Relaxed structures from a DFT study of 4H-SiC (P63mc) with B on 2.78% of the C sites (1.3×10²¹ cm⁻³); periodic array of neutral dopants, site beside 4 Si (quasi-cubic), at the undoped r2SCAN lattice

They can include metastable forms, forms that only their symmetry keeps from distorting, and reference structures, such as a clean host or a free molecule. Many lattices were held, and may come from another functional.

A doped cell (1 B, 35 C and 36 Si atoms, net moment 0.7 μB), relaxed in r2SCAN on the undoped crystal's lattice:
72
Lattice="9.2335 0 0 -4.6167 7.9964 0 0 0 10.0772" pbc="T T T"
Si 3.078 0.001 0.004
Si -1.539 2.664 0.002
Si 1.54 2.665 0.004
Si 4.615 2.665 0.004
Si -3.079 5.332 0.002
Si 0.001 5.332 0.002
C 0.015 0.008 1.856
C 3.078 0 1.89
C 6.141 0.008 1.856
C -1.539 2.665 1.89
C 1.539 2.665 1.89
C 4.617 2.665 1.89
C -3.078 5.331 1.89
C 0 5.331 1.89
C 3.078 5.314 1.856
Si 0 1.772 2.516
Si 3.078 1.777 2.518
Si 6.155 1.772 2.516
Si -1.539 4.442 2.521
Si 1.544 4.445 2.516
Si 4.612 4.445 2.516
Si -3.082 7.111 2.516
Si 0.005 7.111 2.516
Si 3.078 7.108 2.47
C 0.007 1.79 4.412
C 3.078 1.777 4.414
C 6.149 1.79 4.412
C -1.539 4.442 4.415
C 1.531 4.43 4.412
C 4.625 4.43 4.412
C -3.063 7.107 4.412
C -0.015 7.107 4.412
B 3.078 7.108 4.392
Si 3.078 0.004 5.044
Si -1.539 2.665 5.039
Si 1.543 2.663 5.044
Si 4.613 2.663 5.044
Si -3.078 5.331 5.039
Si 0 5.331 5.039
Si 0.033 0.019 5.073
Si 6.123 0.019 5.073
Si 3.078 5.293 5.073
C 3.078 0.001 6.928
C -1.539 2.666 6.926
C 1.54 2.665 6.928
C 4.616 2.665 6.928
C -3.078 5.331 6.926
C 0 5.331 6.926
C 0.015 0.008 6.953
C 6.141 0.008 6.953
C 3.078 5.314 6.953
Si 1.547 0.893 7.572
Si 4.609 0.893 7.572
Si 7.695 0.89 7.562
Si 3.078 3.545 7.572
Si 0 3.554 7.56
Si 6.156 3.554 7.56
Si -1.539 6.219 7.56
Si 1.537 6.218 7.562
Si 4.618 6.218 7.562
C 1.548 0.894 9.453
C 4.608 0.894 9.453
C 7.695 0.891 9.45
C 3.078 3.544 9.453
C 0 3.554 9.454
C 6.155 3.554 9.454
C -1.539 6.22 9.454
C 1.537 6.218 9.45
C 4.619 6.218 9.45
Si 0.007 0.004 10.064
Si 6.149 0.004 10.064
Si 3.078 5.323 10.064

A doped cell (1 B, 35 C and 36 Si atoms, net moment 0.7 μB), relaxed in r2SCAN on the undoped crystal's lattice:
72
Lattice="9.2335 0 0 -4.6167 7.9964 0 0 0 10.0772" pbc="T T T"
Si 4.618 2.664 0.001
C 3.094 0.002 1.884
C 6.142 0.002 1.884
C 1.55 2.676 1.884
C 4.618 2.664 1.89
C 7.686 2.675 1.884
C 0.001 5.33 1.885
C 3.074 5.316 1.884
C 6.161 5.316 1.884
B -4.616 7.995 1.865
Si 0.001 1.814 2.548
Si 3.079 1.776 2.522
Si 6.157 1.776 2.522
Si -1.536 4.442 2.52
Si 1.538 4.442 2.52
Si 4.618 4.441 2.521
Si -3.043 7.087 2.547
Si 0.001 7.104 2.52
Si 3.045 7.088 2.548
C 0.001 1.795 4.435
C 3.078 1.775 4.415
C 6.157 1.775 4.415
C -1.537 4.442 4.409
C 1.538 4.443 4.409
C 4.617 4.442 4.415
C -3.06 7.097 4.434
C 0.001 7.105 4.409
C 3.062 7.097 4.434
Si -1.54 2.669 5.044
Si 1.542 2.669 5.044
Si 4.617 2.664 5.039
Si -3.074 5.325 5.045
Si 0.001 5.33 5.039
Si 3.076 5.325 5.044
Si -4.616 7.995 5.027
Si -1.533 7.995 5.045
Si 1.534 7.995 5.044
C -1.541 2.67 6.924
C 1.543 2.67 6.924
C 4.618 2.664 6.926
C -3.073 5.325 6.924
C 0.001 5.33 6.925
C 3.075 5.324 6.924
C -4.616 7.995 6.916
C -1.531 7.995 6.924
C 1.534 7.995 6.924
Si 1.546 0.891 7.542
Si 7.69 0.891 7.543
Si 4.618 6.211 7.543
Si 4.618 0.889 7.561
Si 0.001 3.553 7.556
Si 3.081 3.552 7.561
Si 6.155 3.552 7.561
Si -1.538 6.219 7.556
Si 1.54 6.218 7.556
C 1.554 0.895 9.419
C 7.682 0.895 9.419
C 4.618 6.203 9.42
C 4.618 0.888 9.453
C 0.001 3.553 9.451
C 3.079 3.552 9.453
C 6.156 3.553 9.453
C -1.538 6.219 9.451
C 1.54 6.218 9.451
Si -4.615 7.995 10.027
Si 3.074 0.001 10.072
Si 6.161 0 10.072
Si 1.539 2.659 10.072
Si 7.697 2.659 10.071
Si 0.001 5.33 10.073
Si 3.083 5.333 10.072
Si 6.153 5.333 10.072
